Relaxed structures from a DFT study of these cases:
- the etch step (*Si)2(*SiH)SiH + Cl2(g) → (*Si)2(*SiH)SiCl + HCl(g) (Cl2 replacing H) on Si(100)-(2×1), with one H on each dimer atom
- the etch step Cl2(g) → Cl (on a further Si) + Cl (on the site's own Si and its neighbour Si), with the surface's Si-Si parted (the first reaction of Cl2 near the Si-H end group's bond of (*Si)2(*SiH)SiH) on Si(100)-(2×1), with one H on each dimer atom

They can include metastable forms and reference structures, such as a clean host or a free molecule. Learned potentials proposed many of the starting structures, and made any amorphous part.

A slab (H24Si56), relaxed in r2SCAN+rVV10 with the first 32 atoms held:
80
Lattice="10.8715 0 0 0 10.8715 0 0 0 22.5" pbc="T T F"
H 0.806 0.806 6.005
H 6.239 0.804 6
H 1.912 1.912 6.005
H 7.35 1.914 6
H 3.524 3.524 6.005
H 8.957 3.522 6
H 4.63 4.63 6.005
H 10.068 4.632 6
H 0.804 6.239 6
H 6.242 6.242 6.005
H 7.348 7.348 6.005
H 1.914 7.35 6
H 3.522 8.957 6
H 8.959 8.959 6.005
H 4.632 10.068 6
H 10.066 10.066 6.005
Si 0 0 6.928
Si 5.436 0 6.928
Si 2.718 2.718 6.928
Si 8.154 2.718 6.928
Si 0 5.436 6.928
Si 5.436 5.436 6.928
Si 2.718 8.154 6.928
Si 8.154 8.154 6.928
Si 4.077 1.359 8.287
Si 9.513 1.359 8.287
Si 1.359 4.077 8.287
Si 6.795 4.077 8.287
Si 4.077 6.795 8.287
Si 9.513 6.795 8.287
Si 1.359 9.513 8.287
Si 6.795 9.513 8.287
Si 8.131 0.022 9.643
Si 5.459 2.694 9.642
Si 10.848 2.742 9.643
Si 8.176 5.413 9.642
Si 2.694 5.459 9.642
Si 0.024 8.129 9.643
Si 5.413 8.178 9.643
Si 2.74 10.849 9.643
Si 1.358 1.358 10.917
Si 4.077 4.077 10.917
Si 6.794 6.794 10.915
Si 9.513 9.513 10.916
Si 6.795 1.36 11.083
Si 9.511 4.076 11.082
Si 1.359 6.796 11.084
Si 4.076 9.512 11.084
Si 0 0 12.233
Si 2.718 2.719 12.232
Si 5.436 5.435 12.232
Si 8.154 8.152 12.23
Si 5.436 0 12.483
Si 8.154 2.717 12.485
Si 0 5.435 12.483
Si 2.718 8.153 12.486
Si 9.589 1.279 13.724
Si 4 1.434 13.723
Si 1.435 4.001 13.725
Si 6.717 4.153 13.723
Si 4.154 6.718 13.725
Si 9.436 6.869 13.724
Si 6.873 9.433 13.724
Si 1.281 9.589 13.727
Si 2.211 0.508 14.944
Si 0.506 2.21 14.943
Si 4.927 3.224 14.944
Si 3.226 4.928 14.944
Si 7.646 5.942 14.942
Si 5.945 7.646 14.944
Si 10.363 8.661 14.943
Si 8.659 10.363 14.944
H 2.588 0.131 16.338
H 0.127 2.584 16.338
H 5.306 2.847 16.338
H 2.848 5.303 16.339
H 8.021 5.562 16.337
H 5.566 8.023 16.338
H 10.74 8.284 16.338
H 8.281 10.74 16.337

A slab (ClH23Si56), relaxed in r2SCAN+rVV10 with the first 32 atoms held:
80
Lattice="10.8715 0 0 0 10.8715 0 0 0 22.5" pbc="T T F"
H 0.806 0.806 6.006
H 6.239 0.804 6
H 1.912 1.912 6.006
H 7.35 1.914 6
H 3.524 3.524 6.006
H 8.957 3.522 6
H 4.63 4.63 6.006
H 10.068 4.632 6
H 0.804 6.239 6
H 6.242 6.242 6.006
H 7.348 7.348 6.006
H 1.914 7.35 6
H 3.522 8.957 6
H 8.959 8.959 6.006
H 4.632 10.068 6
H 10.066 10.066 6.006
Si 0 0 6.928
Si 5.436 0 6.928
Si 2.718 2.718 6.928
Si 8.154 2.718 6.928
Si 0 5.436 6.928
Si 5.436 5.436 6.928
Si 2.718 8.154 6.928
Si 8.154 8.154 6.928
Si 4.077 1.359 8.287
Si 9.513 1.359 8.287
Si 1.359 4.077 8.287
Si 6.795 4.077 8.287
Si 4.077 6.795 8.287
Si 9.513 6.795 8.287
Si 1.359 9.513 8.287
Si 6.795 9.513 8.287
Si 8.131 0.023 9.644
Si 5.461 2.693 9.643
Si 10.848 2.742 9.644
Si 8.176 5.413 9.643
Si 2.694 5.46 9.644
Si 0.023 8.131 9.644
Si 5.412 8.177 9.644
Si 2.741 10.85 9.643
Si 1.359 1.359 10.918
Si 4.078 4.076 10.914
Si 6.795 6.795 10.918
Si 9.513 9.513 10.919
Si 6.796 1.358 11.086
Si 9.511 4.077 11.083
Si 1.358 6.796 11.084
Si 4.077 9.515 11.083
Si 0.001 0 12.235
Si 2.724 2.716 12.232
Si 5.438 5.43 12.232
Si 8.154 8.153 12.235
Si 8.157 2.716 12.487
Si 10.866 5.439 12.482
Si 2.715 8.159 12.482
Si 5.437 10.869 12.487
Si 9.592 1.282 13.728
Si 4.002 1.432 13.727
Si 1.425 3.996 13.715
Si 6.722 4.152 13.727
Si 4.158 6.729 13.715
Si 9.435 6.872 13.729
Si 6.872 9.433 13.728
Si 1.281 9.59 13.73
Si 2.212 0.507 14.949
Si 0.51 2.21 14.95
Si 4.933 3.221 14.943
Si 3.228 4.926 14.907
Si 7.646 5.942 14.949
Si 5.943 7.644 14.95
Si 8.663 10.363 14.946
Si 10.366 8.659 14.95
H 2.592 0.13 16.342
H 0.132 2.597 16.34
H 8.024 5.563 16.342
H 5.556 8.023 16.34
H 10.743 8.282 16.343
H 8.283 10.743 16.339
H 5.283 2.871 16.35
Cl 2.682 5.471 16.844

A slab (Cl2H24Si56), relaxed in r2SCAN+rVV10 with the first 32 atoms held:
82
Lattice="10.8715 0 0 0 10.8715 0 0 0 27.5" pbc="T T F"
H 0.806 0.806 6.005
H 6.239 0.804 6
H 1.912 1.912 6.005
H 7.35 1.914 6
H 3.524 3.524 6.005
H 8.957 3.522 6
H 4.63 4.63 6.005
H 10.068 4.632 6
H 0.804 6.239 6
H 6.242 6.242 6.005
H 7.348 7.348 6.005
H 1.914 7.35 6
H 3.522 8.957 6
H 8.959 8.959 6.005
H 4.632 10.068 6
H 10.066 10.066 6.005
Si 0 0 6.928
Si 5.436 0 6.928
Si 2.718 2.718 6.928
Si 8.154 2.718 6.928
Si 0 5.436 6.928
Si 5.436 5.436 6.928
Si 2.718 8.154 6.928
Si 8.154 8.154 6.928
Si 4.077 1.359 8.287
Si 9.513 1.359 8.287
Si 1.359 4.077 8.287
Si 6.795 4.077 8.287
Si 4.077 6.795 8.287
Si 9.513 6.795 8.287
Si 1.359 9.513 8.287
Si 6.795 9.513 8.287
Si 8.13 0.023 9.643
Si 5.457 2.695 9.644
Si 10.85 2.741 9.643
Si 8.178 5.412 9.643
Si 2.694 5.459 9.644
Si 0.024 8.129 9.643
Si 5.412 8.178 9.643
Si 2.741 10.849 9.644
Si 1.36 1.36 10.919
Si 4.073 4.075 10.92
Si 6.796 6.797 10.914
Si 9.513 9.51 10.914
Si 6.792 1.358 11.083
Si 9.516 4.078 11.083
Si 1.359 6.794 11.086
Si 4.077 9.514 11.084
Si 2.715 2.718 12.241
Si 5.439 5.434 12.228
Si 8.154 8.154 12.231
Si 0.001 10.867 12.228
Si 5.433 0.001 12.488
Si 8.156 2.717 12.477
Si 0.002 5.436 12.49
Si 2.715 8.158 12.486
Si 9.589 1.278 13.712
Si 3.997 1.434 13.733
Si 1.429 3.996 13.74
Si 6.725 4.154 13.716
Si 4.162 6.727 13.718
Si 9.437 6.874 13.726
Si 6.873 9.436 13.723
Si 1.283 9.594 13.729
Si 4.946 3.221 14.94
Si 3.244 4.923 14.926
Si 7.649 5.941 14.943
Si 5.949 7.647 14.945
Si 10.364 8.664 14.945
Si 8.661 10.367 14.94
Si 2.205 0.511 14.958
Si 0.491 2.204 14.951
H 2.584 0.127 16.349
H 0.062 2.564 16.332
H 5.338 2.854 16.331
H 2.887 5.343 16.327
H 8.025 5.559 16.336
H 5.565 8.023 16.338
H 10.74 8.286 16.339
H 8.28 10.749 16.331
Cl 2.541 3.497 17.81
Cl 2.075 2.005 19.083

A slab (Cl2H24Si56), relaxed in r2SCAN+rVV10 with the first 32 atoms held:
82
Lattice="10.8715 0 0 0 10.8715 0 0 0 27.5" pbc="T T F"
H 0.806 0.806 6.005
H 6.239 0.804 6
H 1.912 1.912 6.005
H 7.35 1.914 6
H 3.524 3.524 6.005
H 8.957 3.522 6
H 4.63 4.63 6.005
H 10.068 4.632 6
H 0.804 6.239 6
H 6.242 6.242 6.005
H 7.348 7.348 6.005
H 1.914 7.35 6
H 3.522 8.957 6
H 8.959 8.959 6.005
H 4.632 10.068 6
H 10.066 10.066 6.005
Si 0 0 6.928
Si 5.436 0 6.928
Si 2.718 2.718 6.928
Si 8.154 2.718 6.928
Si 0 5.436 6.928
Si 5.436 5.436 6.928
Si 2.718 8.154 6.928
Si 8.154 8.154 6.928
Si 4.077 1.359 8.287
Si 9.513 1.359 8.287
Si 1.359 4.077 8.287
Si 6.795 4.077 8.287
Si 4.077 6.795 8.287
Si 9.513 6.795 8.287
Si 1.359 9.513 8.287
Si 6.795 9.513 8.287
Si 8.13 0.025 9.643
Si 5.459 2.696 9.644
Si 10.847 2.741 9.643
Si 8.176 5.412 9.644
Si 2.696 5.459 9.644
Si 0.025 8.13 9.643
Si 5.412 8.176 9.644
Si 2.741 10.847 9.643
Si 1.358 1.358 10.914
Si 4.078 4.078 10.919
Si 6.793 6.793 10.919
Si 9.515 9.515 10.914
Si 6.795 1.361 11.085
Si 9.511 4.077 11.084
Si 1.361 6.795 11.085
Si 4.077 9.511 11.085
Si 0.001 0.001 12.233
Si 2.717 2.716 12.227
Si 5.435 5.436 12.24
Si 8.155 8.155 12.225
Si 5.435 0.001 12.483
Si 8.152 2.72 12.489
Si 0.001 5.435 12.482
Si 2.719 8.153 12.49
Si 9.591 1.283 13.726
Si 3.999 1.437 13.72
Si 1.437 3.999 13.719
Si 6.715 4.152 13.735
Si 4.152 6.715 13.736
Si 9.44 6.877 13.716
Si 6.878 9.44 13.716
Si 1.283 9.591 13.726
Si 2.212 0.51 14.943
Si 0.509 2.213 14.943
Si 7.654 5.948 14.939
Si 5.949 7.653 14.939
Si 10.365 8.662 14.943
Si 8.662 10.365 14.943
Si 4.923 3.219 14.951
Si 3.218 4.923 14.951
H 2.593 0.134 16.337
H 0.134 2.593 16.337
H 5.298 2.812 16.336
H 2.807 5.296 16.335
H 8.059 5.585 16.33
H 5.587 8.056 16.331
H 10.74 8.279 16.337
H 8.279 10.74 16.337
Cl 5.517 5.579 17.919
Cl 4.342 4.365 18.986

A slab (Cl2H24Si56), relaxed in r2SCAN+rVV10 with the first 32 atoms held:
82
Lattice="10.8715 0 0 0 10.8715 0 0 0 27.5" pbc="T T F"
H 0.806 0.806 6.005
H 6.239 0.804 6
H 1.912 1.912 6.005
H 7.35 1.914 6
H 3.524 3.524 6.005
H 8.957 3.522 6
H 4.63 4.63 6.005
H 10.068 4.632 6
H 0.804 6.239 6
H 6.242 6.242 6.005
H 7.348 7.348 6.005
H 1.914 7.35 6
H 3.522 8.957 6
H 8.959 8.959 6.005
H 4.632 10.068 6
H 10.066 10.066 6.005
Si 0 0 6.928
Si 5.436 0 6.928
Si 2.718 2.718 6.928
Si 8.154 2.718 6.928
Si 0 5.436 6.928
Si 5.436 5.436 6.928
Si 2.718 8.154 6.928
Si 8.154 8.154 6.928
Si 4.077 1.359 8.287
Si 9.513 1.359 8.287
Si 1.359 4.077 8.287
Si 6.795 4.077 8.287
Si 4.077 6.795 8.287
Si 9.513 6.795 8.287
Si 1.359 9.513 8.287
Si 6.795 9.513 8.287
Si 8.131 0.023 9.642
Si 5.458 2.696 9.644
Si 10.848 2.741 9.643
Si 8.175 5.413 9.644
Si 2.695 5.46 9.643
Si 0.025 8.13 9.643
Si 5.412 8.176 9.644
Si 2.742 10.847 9.643
Si 1.358 1.356 10.916
Si 4.079 4.08 10.918
Si 6.792 6.794 10.92
Si 9.512 9.512 10.915
Si 6.794 1.358 11.082
Si 9.512 4.077 11.083
Si 1.362 6.797 11.085
Si 4.076 9.511 11.086
Si 2.717 2.718 12.227
Si 5.432 5.44 12.24
Si 8.154 8.153 12.231
Si 10.87 10.869 12.233
Si 8.15 2.718 12.482
Si 0.001 5.439 12.48
Si 2.722 8.152 12.494
Si 5.44 10.866 12.483
Si 9.582 1.28 13.721
Si 4.011 1.441 13.715
Si 1.438 4.005 13.716
Si 6.718 4.154 13.725
Si 4.155 6.721 13.745
Si 9.439 6.873 13.722
Si 6.873 9.432 13.726
Si 1.277 9.583 13.729
Si 2.198 0.529 14.904
Si 0.492 2.226 14.934
Si 4.929 3.227 14.946
Si 3.221 4.924 14.949
Si 7.654 5.94 14.941
Si 8.659 10.364 14.946
Si 5.956 7.643 14.954
Si 10.36 8.659 14.952
H 2.578 0.204 16.328
H 0.132 2.59 16.336
H 5.305 2.838 16.337
H 2.825 5.281 16.341
H 8.036 5.56 16.333
H 10.731 8.274 16.344
H 8.279 10.746 16.338
H 5.616 8.018 16.355
Cl 2.941 9.151 17.271
Cl 3.344 7.496 18.378
